Relaxed structures from a DFT study of SiMe3Cl adsorbed on bare rutile TiO2(110)

They can include metastable forms and reference structures, such as a clean host or a free molecule. Learned potentials proposed many of the starting structures, and made any amorphous part.

A slab (C3ClH21O78SiTi36), relaxed in r2SCAN+rVV10 with the first 54 atoms held:
140
Lattice="10.9719 0 0 3.3121 10.4601 0 0 0 31" pbc="T T F"
H 0.693 0.504 5
H 3.074 2.247 5
H 5.455 3.991 5
H 7.835 5.734 5
H 10.216 7.477 5
H 12.597 9.221 5
H 6.201 1.511 5.433
O 2.484 1.582 5.391
O 4.865 3.325 5.391
H 8.581 3.255 5.433
H 10.962 4.998 5.433
O 7.245 5.068 5.391
H 2.371 6.741 5.433
O 9.626 6.812 5.391
H 4.751 8.485 5.433
O 12.007 8.555 5.391
H 7.132 10.228 5.433
O 3.415 10.299 5.391
O 6.676 0.872 6.001
O 9.057 2.615 6.001
O 11.438 4.358 6.001
O 2.846 6.102 6.001
O 5.227 7.845 6.001
O 7.608 9.588 6.001
Ti 0 0 7.27
Ti 5.486 0 7.27
O 9.032 0.152 7.27
O 4.321 1.591 7.27
Ti 2.381 1.743 7.27
Ti 7.867 1.743 7.27
O 11.413 1.895 7.27
O 6.701 3.335 7.27
Ti 4.761 3.487 7.27
Ti 10.247 3.487 7.27
O 2.821 3.639 7.27
O 9.082 5.078 7.27
Ti 1.656 5.23 7.27
Ti 7.142 5.23 7.27
O 5.202 5.382 7.27
O 11.463 6.821 7.27
Ti 4.037 6.973 7.27
Ti 9.523 6.973 7.27
O 7.583 7.125 7.27
O 2.871 8.565 7.27
Ti 6.417 8.717 7.27
Ti 11.903 8.717 7.27
O 9.963 8.869 7.27
O 5.252 10.308 7.27
O 6.676 0.872 8.538
O 9.057 2.615 8.538
O 11.438 4.358 8.538
O 2.846 6.102 8.538
O 5.227 7.845 8.538
O 7.608 9.588 8.538
O 2.402 1.732 9.305
O 4.78 3.473 9.302
O 7.172 5.224 9.306
O 9.545 6.963 9.317
O 11.914 8.698 9.311
O 3.331 10.447 9.302
O 8.642 0.692 10.549
Ti 1.226 0.834 10.46
O 11.024 2.435 10.546
Ti 3.611 2.581 10.467
O 2.434 4.178 10.546
Ti 5.998 4.329 10.45
O 4.814 5.923 10.544
Ti 8.383 6.077 10.491
Ti 10.742 7.803 10.501
Ti 13.121 9.547 10.457
O 4.739 1.031 10.559
O 7.122 2.774 10.557
O 9.502 4.515 10.569
O 11.883 6.258 10.57
O 7.194 7.668 10.557
O 3.289 8.002 10.56
O 9.573 9.412 10.561
O 5.67 9.746 10.558
Ti 6.706 0.842 10.683
Ti 9.087 2.583 10.684
Ti 11.469 4.325 10.681
Ti 2.878 6.07 10.679
Ti 5.256 7.814 10.681
Ti 7.637 9.558 10.683
O 2.395 1.737 11.843
O 4.777 3.481 11.84
O 7.144 5.216 11.834
O 11.925 8.717 11.847
O 3.33 10.458 11.834
O 9.537 6.964 11.871
O 6.692 0.868 12.528
O 9.079 2.589 12.529
O 11.468 4.329 12.527
O 2.876 6.073 12.525
O 5.242 7.828 12.526
O 7.618 9.583 12.528
Ti 2.397 1.732 13.636
Ti 4.781 3.476 13.633
Ti 7.16 5.219 13.625
Ti 11.921 8.714 13.648
Ti 3.332 10.447 13.624
Ti 9.545 6.96 13.711
O 9.09 0.11 13.95
O 9.057 5.082 13.908
O 11.463 6.849 13.922
O 7.604 7.064 13.921
O 2.877 8.597 13.926
O 10.013 8.83 13.919
O 4.309 1.619 13.966
Ti 7.883 1.736 14.01
O 11.466 1.845 13.97
O 6.684 3.356 13.962
Ti 10.266 3.472 14.009
O 2.87 3.585 13.976
Ti 1.679 5.213 13.995
O 5.242 5.324 13.97
Ti 4.06 6.959 14.004
Ti 6.435 8.704 14.007
O 5.245 10.338 13.959
Ti 8.811 10.452 14.003
O 6.705 0.84 15.08
O 9.074 2.605 15.078
O 11.448 4.364 15.074
O 2.845 6.11 15.077
O 5.24 7.835 15.076
O 7.633 9.567 15.073
H 12.546 8.045 15.982
H 11.33 9.404 16.15
Cl 9.293 6.876 16.456
C 11.943 8.656 16.663
H 12.163 5.464 17.343
H 12.653 9.203 17.291
Si 10.889 7.527 17.694
C 11.797 6.005 18.217
H 9.491 9.291 18.685
H 11.153 5.336 18.791
H 12.655 6.274 18.839
C 10.048 8.436 19.073
H 9.351 7.789 19.609
H 10.787 8.805 19.788

A slab (C3ClH21O78SiTi36), relaxed in r2SCAN+rVV10 with the first 54 atoms held:
140
Lattice="10.9719 0 0 3.3121 10.4601 0 0 0 31" pbc="T T F"
H 0.693 0.504 5
H 3.074 2.247 5
H 5.455 3.991 5
H 7.835 5.734 5
H 10.216 7.477 5
H 12.597 9.221 5
H 6.201 1.511 5.433
O 2.484 1.582 5.391
O 4.865 3.325 5.391
H 8.581 3.255 5.433
H 10.962 4.998 5.433
O 7.245 5.068 5.391
H 2.371 6.741 5.433
O 9.626 6.812 5.391
H 4.751 8.485 5.433
O 12.007 8.555 5.391
H 7.132 10.228 5.433
O 3.415 10.299 5.391
O 6.676 0.872 6.001
O 9.057 2.615 6.001
O 11.438 4.358 6.001
O 2.846 6.102 6.001
O 5.227 7.845 6.001
O 7.608 9.588 6.001
Ti 0 0 7.27
Ti 5.486 0 7.27
O 9.032 0.152 7.27
O 4.321 1.591 7.27
Ti 2.381 1.743 7.27
Ti 7.867 1.743 7.27
O 11.413 1.895 7.27
O 6.701 3.335 7.27
Ti 4.761 3.487 7.27
Ti 10.247 3.487 7.27
O 2.821 3.639 7.27
O 9.082 5.078 7.27
Ti 1.656 5.23 7.27
Ti 7.142 5.23 7.27
O 5.202 5.382 7.27
O 11.463 6.821 7.27
Ti 4.037 6.973 7.27
Ti 9.523 6.973 7.27
O 7.583 7.125 7.27
O 2.871 8.565 7.27
Ti 6.417 8.717 7.27
Ti 11.903 8.717 7.27
O 9.963 8.869 7.27
O 5.252 10.308 7.27
O 6.676 0.872 8.538
O 9.057 2.615 8.538
O 11.438 4.358 8.538
O 2.846 6.102 8.538
O 5.227 7.845 8.538
O 7.608 9.588 8.538
O 2.403 1.733 9.318
O 4.772 3.468 9.311
O 7.161 5.217 9.302
O 9.544 6.963 9.305
O 11.922 8.704 9.302
O 3.342 10.455 9.307
O 8.645 0.694 10.546
Ti 1.24 0.848 10.492
Ti 3.6 2.573 10.501
Ti 5.978 4.318 10.457
O 4.812 5.922 10.55
Ti 8.367 6.065 10.46
O 7.194 7.665 10.548
Ti 10.752 7.812 10.466
O 9.576 9.409 10.548
Ti 13.139 9.561 10.45
O 4.741 1.028 10.572
O 11.023 2.438 10.559
O 7.119 2.772 10.56
O 2.432 4.181 10.559
O 9.5 4.517 10.557
O 11.881 6.261 10.557
O 3.291 8.004 10.555
O 5.673 9.745 10.568
Ti 6.707 0.841 10.683
Ti 9.084 2.586 10.684
Ti 11.467 4.329 10.681
Ti 2.876 6.073 10.679
Ti 5.256 7.816 10.682
Ti 7.639 9.556 10.683
O 4.785 3.485 11.847
O 7.162 5.225 11.834
O 9.538 6.967 11.843
O 11.919 8.71 11.84
O 3.316 10.445 11.834
O 2.394 1.735 11.871
O 6.708 0.847 12.528
O 9.069 2.603 12.528
O 11.449 4.355 12.527
O 2.858 6.098 12.525
O 5.245 7.824 12.527
O 7.636 9.559 12.528
Ti 4.787 3.474 13.648
Ti 7.159 5.222 13.624
Ti 9.539 6.962 13.636
Ti 11.921 8.708 13.633
Ti 3.329 10.45 13.626
Ti 2.398 1.737 13.712
O 4.324 1.618 13.915
O 11.433 1.838 13.915
O 6.703 3.37 13.944
O 2.873 3.597 13.93
O 5.258 5.344 13.935
O 5.225 10.314 13.917
O 9.072 0.096 13.97
Ti 7.888 1.729 14.01
Ti 10.263 3.476 14.009
O 9.075 5.11 13.963
Ti 1.67 5.224 13.994
O 11.451 6.85 13.967
Ti 4.053 6.967 14.005
O 7.633 7.076 13.968
O 2.853 8.587 13.962
Ti 6.434 8.705 14.008
O 10.011 8.816 13.975
Ti 8.818 10.443 14.003
O 6.677 0.879 15.08
O 9.074 2.605 15.078
O 11.468 4.337 15.073
O 2.875 6.069 15.078
O 5.243 7.832 15.076
O 7.617 9.588 15.073
H 4.343 4.272 15.991
H 5.266 2.702 16.16
Cl 2.244 1.521 16.462
C 4.739 3.513 16.674
H 5.475 4.022 17.302
H 1.758 4.687 17.337
Si 3.34 2.852 17.7
C 2.159 4.178 18.215
H 4.591 0.991 18.714
H 1.325 3.767 18.785
H 2.671 4.917 18.837
C 3.942 1.784 19.091
H 3.11 1.321 19.624
H 4.513 2.381 19.805

A slab (C3ClH21O78SiTi36), relaxed in r2SCAN+rVV10 with the first 54 atoms held:
140
Lattice="10.9719 0 0 3.3121 10.4601 0 0 0 31" pbc="T T F"
H 0.693 0.504 5
H 3.074 2.247 5
H 5.455 3.991 5
H 7.835 5.734 5
H 10.216 7.477 5
H 12.597 9.221 5
H 6.201 1.511 5.433
O 2.484 1.582 5.391
O 4.865 3.325 5.391
H 8.581 3.255 5.433
H 10.962 4.998 5.433
O 7.245 5.068 5.391
H 2.371 6.741 5.433
O 9.626 6.812 5.391
H 4.751 8.485 5.433
O 12.007 8.555 5.391
H 7.132 10.228 5.433
O 3.415 10.299 5.391
O 6.676 0.872 6.001
O 9.057 2.615 6.001
O 11.438 4.358 6.001
O 2.846 6.102 6.001
O 5.227 7.845 6.001
O 7.608 9.588 6.001
Ti 0 0 7.27
Ti 5.486 0 7.27
O 9.032 0.152 7.27
O 4.321 1.591 7.27
Ti 2.381 1.743 7.27
Ti 7.867 1.743 7.27
O 11.413 1.895 7.27
O 6.701 3.335 7.27
Ti 4.761 3.487 7.27
Ti 10.247 3.487 7.27
O 2.821 3.639 7.27
O 9.082 5.078 7.27
Ti 1.656 5.23 7.27
Ti 7.142 5.23 7.27
O 5.202 5.382 7.27
O 11.463 6.821 7.27
Ti 4.037 6.973 7.27
Ti 9.523 6.973 7.27
O 7.583 7.125 7.27
O 2.871 8.565 7.27
Ti 6.417 8.717 7.27
Ti 11.903 8.717 7.27
O 9.963 8.869 7.27
O 5.252 10.308 7.27
O 6.676 0.872 8.538
O 9.057 2.615 8.538
O 11.438 4.358 8.538
O 2.846 6.102 8.538
O 5.227 7.845 8.538
O 7.608 9.588 8.538
O 2.403 1.733 9.318
O 4.773 3.468 9.311
O 7.161 5.217 9.302
O 9.544 6.963 9.305
O 11.922 8.704 9.302
O 3.342 10.455 9.307
O 8.645 0.694 10.546
Ti 1.243 0.844 10.491
Ti 3.602 2.57 10.501
Ti 5.981 4.314 10.457
O 4.812 5.922 10.55
Ti 8.369 6.062 10.46
O 7.194 7.665 10.548
Ti 10.755 7.809 10.466
O 9.576 9.409 10.549
Ti 13.141 9.558 10.45
O 4.741 1.028 10.571
O 11.023 2.438 10.559
O 7.12 2.772 10.56
O 2.432 4.181 10.559
O 9.501 4.517 10.557
O 11.881 6.261 10.557
O 3.292 8.003 10.555
O 5.673 9.745 10.568
Ti 6.709 0.838 10.683
Ti 9.087 2.584 10.684
Ti 11.469 4.326 10.681
Ti 2.878 6.071 10.679
Ti 5.258 7.813 10.681
Ti 7.641 9.554 10.683
O 4.785 3.485 11.847
O 7.162 5.225 11.834
O 9.538 6.967 11.843
O 11.919 8.71 11.84
O 3.316 10.445 11.834
O 2.395 1.735 11.871
O 6.708 0.846 12.529
O 9.069 2.603 12.528
O 11.449 4.355 12.527
O 2.858 6.098 12.525
O 5.245 7.823 12.526
O 7.636 9.559 12.528
Ti 4.787 3.474 13.648
Ti 7.159 5.223 13.624
Ti 9.539 6.963 13.636
Ti 11.922 8.708 13.632
Ti 3.329 10.45 13.626
Ti 2.398 1.737 13.711
O 4.324 1.618 13.914
O 11.434 1.838 13.915
O 6.703 3.37 13.944
O 2.873 3.598 13.929
O 5.259 5.345 13.934
O 5.225 10.314 13.916
O 9.072 0.096 13.97
Ti 7.888 1.73 14.01
Ti 10.263 3.477 14.009
O 9.075 5.11 13.963
Ti 1.67 5.225 13.994
O 11.451 6.85 13.967
Ti 4.054 6.968 14.004
O 7.634 7.076 13.968
O 2.853 8.587 13.962
Ti 6.434 8.706 14.007
O 10.011 8.816 13.974
Ti 8.819 10.443 14.004
O 6.678 0.879 15.08
O 9.075 2.605 15.078
O 11.469 4.337 15.073
O 2.875 6.069 15.077
O 5.243 7.832 15.076
O 7.617 9.589 15.073
H 4.333 4.277 15.992
H 5.264 2.711 16.161
Cl 2.246 1.518 16.46
C 4.733 3.519 16.673
H 5.466 4.032 17.303
H 1.743 4.676 17.35
Si 3.338 2.849 17.7
C 2.152 4.166 18.224
H 4.603 0.993 18.701
H 1.322 3.747 18.797
H 2.661 4.906 18.847
C 3.95 1.779 19.084
H 3.122 1.306 19.616
H 4.518 2.376 19.801

A slab (C3ClH21O78SiTi36), relaxed in r2SCAN+rVV10 with the first 54 atoms held:
140
Lattice="10.9719 0 0 3.3121 10.4601 0 0 0 31" pbc="T T F"
H 0.693 0.504 5
H 3.074 2.247 5
H 5.455 3.991 5
H 7.835 5.734 5
H 10.216 7.477 5
H 12.597 9.221 5
H 6.201 1.511 5.433
O 2.484 1.582 5.391
O 4.865 3.325 5.391
H 8.581 3.255 5.433
H 10.962 4.998 5.433
O 7.245 5.068 5.391
H 2.371 6.741 5.433
O 9.626 6.812 5.391
H 4.751 8.485 5.433
O 12.007 8.555 5.391
H 7.132 10.228 5.433
O 3.415 10.299 5.391
O 6.676 0.872 6.001
O 9.057 2.615 6.001
O 11.438 4.358 6.001
O 2.846 6.102 6.001
O 5.227 7.845 6.001
O 7.608 9.588 6.001
Ti 0 0 7.27
Ti 5.486 0 7.27
O 9.032 0.152 7.27
O 4.321 1.591 7.27
Ti 2.381 1.743 7.27
Ti 7.867 1.743 7.27
O 11.413 1.895 7.27
O 6.701 3.335 7.27
Ti 4.761 3.487 7.27
Ti 10.247 3.487 7.27
O 2.821 3.639 7.27
O 9.082 5.078 7.27
Ti 1.656 5.23 7.27
Ti 7.142 5.23 7.27
O 5.202 5.382 7.27
O 11.463 6.821 7.27
Ti 4.037 6.973 7.27
Ti 9.523 6.973 7.27
O 7.583 7.125 7.27
O 2.871 8.565 7.27
Ti 6.417 8.717 7.27
Ti 11.903 8.717 7.27
O 9.963 8.869 7.27
O 5.252 10.308 7.27
O 6.676 0.872 8.538
O 9.057 2.615 8.538
O 11.438 4.358 8.538
O 2.846 6.102 8.538
O 5.227 7.845 8.538
O 7.608 9.588 8.538
O 2.398 1.733 9.293
O 4.794 3.493 9.299
O 7.157 5.226 9.317
O 9.522 6.955 9.3
O 11.923 8.709 9.293
O 3.332 10.449 9.306
Ti 3.624 2.638 10.41
Ti 10.693 7.812 10.41
O 8.643 0.695 10.542
Ti 1.216 0.869 10.466
O 4.75 1.034 10.544
O 11.023 2.438 10.542
O 2.425 4.186 10.542
O 11.875 6.252 10.544
O 9.572 9.419 10.542
Ti 13.104 9.576 10.466
Ti 6.685 0.868 10.612
O 7.124 2.763 10.558
Ti 6.027 4.398 10.575
Ti 11.448 4.356 10.612
O 9.511 4.51 10.558
O 4.797 5.935 10.566
Ti 8.287 6.055 10.575
O 7.188 7.686 10.566
O 3.285 8.005 10.555
O 5.671 9.752 10.554
Ti 9.072 2.605 10.684
Ti 2.861 6.093 10.67
Ti 5.236 7.842 10.678
Ti 7.622 9.579 10.67
O 2.403 1.736 11.828
O 4.762 3.466 11.829
O 9.555 6.976 11.83
O 11.917 8.702 11.828
O 3.327 10.453 11.845
O 7.157 5.224 11.853
O 6.708 0.869 12.516
O 9.075 2.601 12.536
O 11.441 4.335 12.517
O 2.834 6.098 12.529
O 5.222 7.862 12.53
O 7.625 9.606 12.529
Ti 10.972 0.013 13.641
Ti 2.406 1.737 13.61
Ti 4.783 3.487 13.617
Ti 9.528 6.962 13.617
Ti 11.914 8.699 13.61
O 9.059 0.114 13.922
Ti 7.801 1.691 13.894
O 11.452 1.867 13.922
O 6.686 3.343 13.92
Ti 10.328 3.543 13.895
O 2.864 3.594 13.948
O 9.09 5.103 13.921
O 5.21 5.332 13.898
O 7.639 7.111 13.899
O 10.005 8.823 13.948
O 4.307 1.621 13.951
Ti 1.706 5.246 13.992
O 11.45 6.852 13.952
Ti 4.051 6.986 13.998
O 2.849 8.606 13.967
Ti 6.413 8.716 13.998
O 5.231 10.35 13.967
Ti 8.779 10.426 13.991
Ti 7.143 5.242 14.094
O 6.701 0.866 15.037
O 11.447 4.341 15.038
O 2.865 6.099 15.075
O 5.246 7.831 15.069
O 7.617 9.579 15.075
O 9.099 2.568 15.168
Cl 7.12 5.269 16.331
H 0.495 0.865 16.385
H 13.342 10.264 16.375
C 10.492 0.678 16.844
Si 9.377 2.186 16.803
H 7.358 0.836 17.37
H 11.258 3.72 17.378
H 7.027 2.565 17.477
H 9.702 4.543 17.481
C 7.779 1.797 17.664
C 10.216 3.599 17.669
H 10.691 0.398 17.882
H 7.972 1.775 18.741
H 10.178 3.409 18.745
